Relaxed structures from a DFT study of cyclo[C(CH2CH3)(SiCl3)CHCHCHCH] adsorbed on Ni-terminated δ-Ni2Si(100) (axes b < a < c)

They can include metastable forms and reference structures, such as a clean host or a free molecule. Learned potentials proposed many of the starting structures, and made any amorphous part.

A slab (C7Cl3H9Ni72Si37), relaxed in rev-vdW-DF2 with the first 48 atoms held:
128
Lattice="13.1821 0 0 -5.6624 11.904 0 0 0 25" pbc="T T F"
Ni -0.02 1.707 6
Ni 10.021 3.691 6
Ni 6.881 5.675 6
Ni 3.74 7.659 6
Ni 0.599 9.643 6
Ni -2.542 11.627 6
Ni 4.464 1.849 6.646
Ni 1.323 3.833 6.646
Ni -1.818 5.817 6.646
Ni 8.223 7.801 6.646
Ni 5.083 9.785 6.646
Ni 1.942 11.769 6.646
Si 8.826 1.8 6.872
Si 5.686 3.784 6.872
Si 2.545 5.768 6.872
Si -0.596 7.752 6.872
Si -3.737 9.736 6.872
Si 6.305 11.72 6.872
Si 2.235 1.8 7.232
Si -0.905 3.784 7.232
Si 9.136 5.768 7.232
Si 5.995 7.752 7.232
Si 2.854 9.736 7.232
Si -0.286 11.72 7.232
Ni 11.055 1.849 7.459
Ni 7.914 3.833 7.459
Ni 4.773 5.817 7.459
Ni 1.632 7.801 7.459
Ni -1.508 9.785 7.459
Ni -4.649 11.769 7.459
Ni 6.571 1.707 8.104
Ni 3.43 3.691 8.104
Ni 0.289 5.675 8.104
Ni -2.851 7.659 8.104
Ni 7.19 9.643 8.104
Ni 4.049 11.627 8.104
Ni 3.47 0.277 8.508
Ni 0.33 2.261 8.508
Ni 10.371 4.245 8.508
Ni 7.23 6.229 8.508
Ni 4.09 8.213 8.508
Ni 0.949 10.197 8.508
Ni 12.169 0.135 9.154
Ni 9.028 2.119 9.154
Ni 5.887 4.103 9.154
Ni 2.747 6.087 9.154
Ni -0.394 8.071 9.154
Ni -3.535 10.055 9.154
Si -1.622 6.127 9.266
Si 7.808 0.188 9.353
Si 4.667 2.171 9.361
Si 1.535 4.147 9.362
Si 8.416 8.127 9.361
Si 5.286 10.106 9.36
Si 1.191 0.143 9.79
Si 11.236 2.124 9.787
Si 8.084 4.114 9.788
Si 4.947 6.097 9.79
Si 1.82 8.079 9.782
Si -1.339 10.074 9.782
Ni 5.562 0.107 9.927
Ni 2.419 2.089 9.932
Ni -0.716 4.066 9.895
Ni 9.31 6.06 9.895
Ni 6.178 8.042 9.932
Ni 3.038 10.028 9.926
Ni 10.041 0.237 10.538
Ni 6.894 2.225 10.539
Ni 3.753 4.203 10.54
Ni 7.513 10.155 10.54
Ni 0.644 6.153 10.57
Ni -2.573 8.184 10.57
Ni 0.025 1.754 11.047
Ni 10.043 3.728 11.033
Ni 6.904 5.735 11.047
Ni 3.776 7.715 11.039
Ni 0.632 9.697 11.033
Ni -2.506 11.685 11.039
Ni -1.84 5.781 11.461
Ni 4.447 1.828 11.594
Ni 1.275 3.835 11.609
Ni 8.244 7.758 11.608
Ni 5.07 9.76 11.592
Ni 1.935 11.759 11.584
Si -0.623 7.711 11.907
Ni 11.048 1.817 12.199
Si -0.929 3.798 12.223
Ni 7.888 3.814 12.204
Ni 4.73 5.79 12.213
Si 9.156 5.752 12.224
Ni 1.629 7.779 12.216
Ni -1.529 9.772 12.217
Ni -4.654 11.718 12.213
Si 8.784 1.735 12.289
Si 2.211 1.791 12.259
Si 5.629 3.711 12.312
Si 2.455 5.678 12.309
Si 5.997 7.726 12.258
Si -3.78 9.614 12.31
Si 2.844 9.73 12.257
Si 6.264 11.637 12.305
Si -0.288 11.708 12.257
Ni 6.55 1.672 12.908
Ni 3.391 3.651 12.903
Ni 7.17 9.591 12.903
Ni 4.027 11.594 12.904
Ni 0.139 5.749 13.019
Ni -2.721 7.548 13.018
H 10.362 4.358 14.052
C -0.157 7.069 14.677
C -1.419 7.85 14.673
H 0.807 7.556 14.833
H -1.413 8.929 14.839
C -0.45 5.726 15.014
C -2.486 6.985 15.012
H 10.422 2.239 15.176
C 10.448 4.395 15.151
H -1.132 2.917 15.353
H 0.296 5.044 15.43
H -3.434 7.339 15.429
H 9.421 4.545 15.525
C -1.905 5.649 15.452
C 10.995 3.057 15.64
H 10.92 2.939 16.73
Si -1.775 5.884 17.373
Cl -1.077 7.741 17.908
Cl 9.539 5.652 18.201
Cl -0.496 4.532 18.251

A slab (C7Cl3H9Ni72Si37), relaxed in rev-vdW-DF2 with the first 48 atoms held:
128
Lattice="13.1821 0 0 -5.6624 11.904 0 0 0 25" pbc="T T F"
Ni -0.02 1.707 6
Ni 10.021 3.691 6
Ni 6.881 5.675 6
Ni 3.74 7.659 6
Ni 0.599 9.643 6
Ni -2.542 11.627 6
Ni 4.464 1.849 6.646
Ni 1.323 3.833 6.646
Ni -1.818 5.817 6.646
Ni 8.223 7.801 6.646
Ni 5.083 9.785 6.646
Ni 1.942 11.769 6.646
Si 8.826 1.8 6.872
Si 5.686 3.784 6.872
Si 2.545 5.768 6.872
Si -0.596 7.752 6.872
Si -3.737 9.736 6.872
Si 6.305 11.72 6.872
Si 2.235 1.8 7.232
Si -0.905 3.784 7.232
Si 9.136 5.768 7.232
Si 5.995 7.752 7.232
Si 2.854 9.736 7.232
Si -0.286 11.72 7.232
Ni 11.055 1.849 7.459
Ni 7.914 3.833 7.459
Ni 4.773 5.817 7.459
Ni 1.632 7.801 7.459
Ni -1.508 9.785 7.459
Ni -4.649 11.769 7.459
Ni 6.571 1.707 8.104
Ni 3.43 3.691 8.104
Ni 0.289 5.675 8.104
Ni -2.851 7.659 8.104
Ni 7.19 9.643 8.104
Ni 4.049 11.627 8.104
Ni 3.47 0.277 8.508
Ni 0.33 2.261 8.508
Ni 10.371 4.245 8.508
Ni 7.23 6.229 8.508
Ni 4.09 8.213 8.508
Ni 0.949 10.197 8.508
Ni 12.169 0.135 9.154
Ni 9.028 2.119 9.154
Ni 5.887 4.103 9.154
Ni 2.747 6.087 9.154
Ni -0.394 8.071 9.154
Ni -3.535 10.055 9.154
Si 7.807 0.185 9.315
Si 4.662 2.17 9.327
Si 5.291 10.098 9.338
Si 1.515 4.154 9.356
Si -1.616 6.142 9.367
Si 8.432 8.121 9.37
Si 8.111 4.142 9.696
Si 1.195 0.143 9.788
Si 11.226 2.141 9.786
Si 4.963 6.104 9.78
Si 1.805 8.08 9.79
Si -1.325 10.076 9.788
Ni 5.573 0.127 9.919
Ni 2.418 2.088 9.922
Ni -0.733 4.071 9.935
Ni 6.184 8.034 9.931
Ni 3.038 10.026 9.902
Ni 9.322 6.059 9.95
Ni 3.723 4.219 10.508
Ni 0.609 6.187 10.538
Ni -2.524 8.179 10.539
Ni 7.52 10.152 10.533
Ni 10.046 0.216 10.551
Ni 6.962 2.319 10.658
Ni 0.018 1.754 11.037
Ni 3.764 7.718 11.033
Ni 0.634 9.708 11.044
Ni -2.494 11.689 11.044
Ni 9.904 3.715 11.093
Ni 6.95 5.595 11.075
Ni 1.916 11.773 11.54
Ni 4.495 1.813 11.559
Ni 1.306 3.803 11.59
Ni -1.846 5.766 11.592
Ni 8.189 7.747 11.597
Ni 5.06 9.753 11.566
Si 5.671 3.737 12.035
Si 8.773 1.762 12.11
Ni 11.041 1.823 12.179
Ni 4.739 5.797 12.167
Ni 1.601 7.771 12.206
Si 2.83 9.726 12.219
Ni -1.529 9.754 12.208
Si 6.263 11.636 12.22
Ni -4.653 11.73 12.203
Si 2.252 1.776 12.251
Si -0.922 3.762 12.263
Si 2.482 5.687 12.314
Si 9.121 5.731 12.281
Si -0.658 7.661 12.302
Si 5.976 7.725 12.262
Si -3.794 9.636 12.309
Si -0.278 11.704 12.263
Ni 3.444 3.647 12.843
Ni 7.922 3.841 12.791
Ni 0.254 5.627 12.908
Ni -2.881 7.607 12.903
Ni 7.152 9.598 12.89
Ni 4.006 11.592 12.9
Ni 6.587 1.653 13.069
H 10.256 2.065 14.424
C 6.889 3.978 14.632
H 6.38 4.943 14.624
H 3.335 11.704 14.611
C 6.182 2.692 14.801
C 8.259 3.781 14.901
H 5.107 2.619 14.963
C 7.131 1.701 15.139
H 8.957 4.589 15.129
H 5.091 11.664 15.162
C 9.758 0.183 15.355
C 9.8 1.706 15.369
C 8.43 2.4 15.507
H 6.862 0.733 15.564
H 10.491 2.045 16.16
H 3.736 11.653 16.3
Si 8.216 2.783 17.393
Cl 6.465 3.739 17.867
Cl 9.763 3.988 18.021
Cl 8.281 1.045 18.495

A slab (C7Cl3H9Ni72Si37), relaxed in rev-vdW-DF2 with the first 48 atoms held:
128
Lattice="13.1821 0 0 -5.6624 11.904 0 0 0 25" pbc="T T F"
Ni -0.02 1.707 6
Ni 10.021 3.691 6
Ni 6.881 5.675 6
Ni 3.74 7.659 6
Ni 0.599 9.643 6
Ni -2.542 11.627 6
Ni 4.464 1.849 6.646
Ni 1.323 3.833 6.646
Ni -1.818 5.817 6.646
Ni 8.223 7.801 6.646
Ni 5.083 9.785 6.646
Ni 1.942 11.769 6.646
Si 8.826 1.8 6.872
Si 5.686 3.784 6.872
Si 2.545 5.768 6.872
Si -0.596 7.752 6.872
Si -3.737 9.736 6.872
Si 6.305 11.72 6.872
Si 2.235 1.8 7.232
Si -0.905 3.784 7.232
Si 9.136 5.768 7.232
Si 5.995 7.752 7.232
Si 2.854 9.736 7.232
Si -0.286 11.72 7.232
Ni 11.055 1.849 7.459
Ni 7.914 3.833 7.459
Ni 4.773 5.817 7.459
Ni 1.632 7.801 7.459
Ni -1.508 9.785 7.459
Ni -4.649 11.769 7.459
Ni 6.571 1.707 8.104
Ni 3.43 3.691 8.104
Ni 0.289 5.675 8.104
Ni -2.851 7.659 8.104
Ni 7.19 9.643 8.104
Ni 4.049 11.627 8.104
Ni 3.47 0.277 8.508
Ni 0.33 2.261 8.508
Ni 10.371 4.245 8.508
Ni 7.23 6.229 8.508
Ni 4.09 8.213 8.508
Ni 0.949 10.197 8.508
Ni 12.169 0.135 9.154
Ni 9.028 2.119 9.154
Ni 5.887 4.103 9.154
Ni 2.747 6.087 9.154
Ni -0.394 8.071 9.154
Ni -3.535 10.055 9.154
Si 8.418 8.11 9.224
Si 7.809 0.186 9.356
Si 4.67 2.174 9.359
Si 1.524 4.156 9.354
Si -1.601 6.134 9.363
Si 5.275 10.117 9.367
Si 1.179 0.15 9.788
Si 11.232 2.121 9.792
Si 8.092 4.107 9.792
Si 4.944 6.096 9.792
Si 1.802 8.079 9.793
Si -1.323 10.058 9.789
Ni 5.56 0.11 9.918
Ni 2.424 2.093 9.913
Ni -0.726 4.072 9.927
Ni 9.33 6.052 9.871
Ni 6.168 8.046 9.875
Ni 3.037 10.021 9.929
Ni 10.034 0.229 10.541
Ni 6.899 2.224 10.542
Ni 3.757 4.21 10.542
Ni 0.609 6.183 10.54
Ni -2.5 8.131 10.584
Ni 7.462 10.158 10.582
Ni 0.022 1.776 11.029
Ni 0.637 9.709 11.033
Ni -2.51 11.677 11.026
Ni 10.057 3.714 11.056
Ni 6.907 5.716 11.054
Ni 3.746 7.703 11.056
Ni 8.214 7.783 11.405
Ni 4.455 1.831 11.591
Ni 1.306 3.819 11.582
Ni -1.87 5.804 11.607
Ni 5.098 9.73 11.615
Ni 1.938 11.746 11.584
Si -3.748 9.716 11.945
Si 2.228 1.794 12.232
Ni 11.068 1.774 12.217
Ni 7.892 3.799 12.222
Ni 4.755 5.785 12.223
Si 9.099 5.762 12.164
Si 6.016 7.719 12.171
Ni 1.56 7.78 12.217
Ni -1.502 9.751 12.232
Si -0.284 11.71 12.242
Ni -4.687 11.763 12.213
Si 8.796 1.721 12.303
Si 5.633 3.701 12.332
Si -0.928 3.765 12.253
Si 2.489 5.707 12.303
Si 2.849 9.705 12.255
Si -0.719 7.644 12.369
Si 6.259 11.563 12.367
Ni 6.557 1.66 12.912
Ni 3.395 3.657 12.908
Ni 0.249 5.626 12.905
Ni 4.023 11.569 12.906
Ni -3.056 7.741 13.016
Ni 7.379 9.504 13.024
H -2.613 10.785 14.116
C 8.86 7.427 14.697
C 7.634 8.257 14.71
H 8.81 6.352 14.875
H 6.66 7.812 14.921
C -3.217 8.244 15.032
C 7.99 9.592 15.027
H 1.315 0.463 15.126
H 2.989 1.055 15.186
C -2.821 10.807 15.204
H -2.28 7.852 15.437
H 7.28 10.313 15.438
C -3.735 9.604 15.469
C 2.306 0.283 15.573
H -1.848 10.63 15.691
H 2.222 0.432 16.659
Si -3.905 9.358 17.388
Cl 8.431 7.558 17.905
Cl -2.036 9.43 18.244
Cl -5.081 10.801 18.267

A slab (C7Cl3H9Ni72Si37), relaxed in rev-vdW-DF2 with the first 48 atoms held:
128
Lattice="13.1821 0 0 -5.6624 11.904 0 0 0 25" pbc="T T F"
Ni -0.02 1.707 6
Ni 10.021 3.691 6
Ni 6.881 5.675 6
Ni 3.74 7.659 6
Ni 0.599 9.643 6
Ni -2.542 11.627 6
Ni 4.464 1.849 6.646
Ni 1.323 3.833 6.646
Ni -1.818 5.817 6.646
Ni 8.223 7.801 6.646
Ni 5.083 9.785 6.646
Ni 1.942 11.769 6.646
Si 8.826 1.8 6.872
Si 5.686 3.784 6.872
Si 2.545 5.768 6.872
Si -0.596 7.752 6.872
Si -3.737 9.736 6.872
Si 6.305 11.72 6.872
Si 2.235 1.8 7.232
Si -0.905 3.784 7.232
Si 9.136 5.768 7.232
Si 5.995 7.752 7.232
Si 2.854 9.736 7.232
Si -0.286 11.72 7.232
Ni 11.055 1.849 7.459
Ni 7.914 3.833 7.459
Ni 4.773 5.817 7.459
Ni 1.632 7.801 7.459
Ni -1.508 9.785 7.459
Ni -4.649 11.769 7.459
Ni 6.571 1.707 8.104
Ni 3.43 3.691 8.104
Ni 0.289 5.675 8.104
Ni -2.851 7.659 8.104
Ni 7.19 9.643 8.104
Ni 4.049 11.627 8.104
Ni 3.47 0.277 8.508
Ni 0.33 2.261 8.508
Ni 10.371 4.245 8.508
Ni 7.23 6.229 8.508
Ni 4.09 8.213 8.508
Ni 0.949 10.197 8.508
Ni 12.169 0.135 9.154
Ni 9.028 2.119 9.154
Ni 5.887 4.103 9.154
Ni 2.747 6.087 9.154
Ni -0.394 8.071 9.154
Ni -3.535 10.055 9.154
Si 1.528 4.147 9.348
Si -1.614 6.135 9.322
Si 8.431 8.125 9.325
Si 5.276 10.109 9.329
Si 7.802 0.191 9.371
Si 4.674 2.17 9.36
Si -1.32 10.096 9.695
Si 1.202 0.134 9.811
Si 11.228 2.131 9.788
Si 8.099 4.123 9.788
Si 4.953 6.092 9.79
Si 1.809 8.096 9.779
Ni 2.423 2.082 9.905
Ni -0.726 4.07 9.92
Ni 9.335 6.081 9.919
Ni 6.184 8.045 9.89
Ni 3.025 10.026 9.927
Ni 5.557 0.105 9.952
Ni 10.024 0.238 10.532
Ni 6.9 2.224 10.538
Ni 3.755 4.198 10.534
Ni 0.64 6.163 10.503
Ni 7.498 10.156 10.575
Ni -2.484 8.3 10.685
Ni 0.013 1.749 11.035
Ni 10.055 3.755 11.049
Ni 6.927 5.734 11.043
Ni 3.781 7.7 11.03
Ni 0.486 9.671 11.08
Ni -2.488 11.515 11.108
Ni -1.866 5.828 11.55
Ni 5.059 9.744 11.549
Ni 4.434 1.795 11.581
Ni 1.299 3.807 11.581
Ni 8.249 7.781 11.552
Ni 1.903 11.71 11.597
Si -0.632 7.718 12.002
Si 2.231 1.781 12.207
Ni 11.026 1.82 12.203
Si -0.937 3.784 12.248
Ni 7.891 3.796 12.209
Ni 4.76 5.768 12.207
Si 5.997 7.717 12.188
Ni 1.627 7.756 12.16
Si -3.77 9.666 12.207
Si 6.242 11.633 12.198
Si 8.762 1.702 12.311
Si 5.628 3.68 12.304
Si 2.499 5.673 12.318
Si 9.115 5.761 12.263
Si 2.835 9.702 12.258
Si -0.322 11.682 12.284
Ni -4.67 11.751 12.259
Ni 0.241 5.666 12.835
Ni -1.532 9.79 12.807
Ni 6.534 1.649 12.901
Ni 3.4 3.633 12.9
Ni 7.168 9.588 12.924
Ni 4.023 11.566 12.883
Ni -2.904 7.617 13.104
H 0.209 8.918 14.522
C -0.881 8.9 14.564
C -1.662 7.652 14.736
H -1.198 6.668 14.836
C -1.704 10.003 14.898
H -1.302 10.985 15.147
Cl 1.24 0.407 15.177
C -2.964 7.987 15.177
Cl 7.012 9.379 15.167
H 9.552 7.268 15.658
C -2.874 9.428 15.707
Si -4.498 10.397 15.916
H -1.477 8.55 17.108
C -2.29 9.289 17.183
H -0.798 10.877 17.343
H -2.44 11.419 17.746
H -3.061 8.842 17.828
C -1.743 10.572 17.813
Cl 8.079 10.601 17.886
H -1.544 10.403 18.881
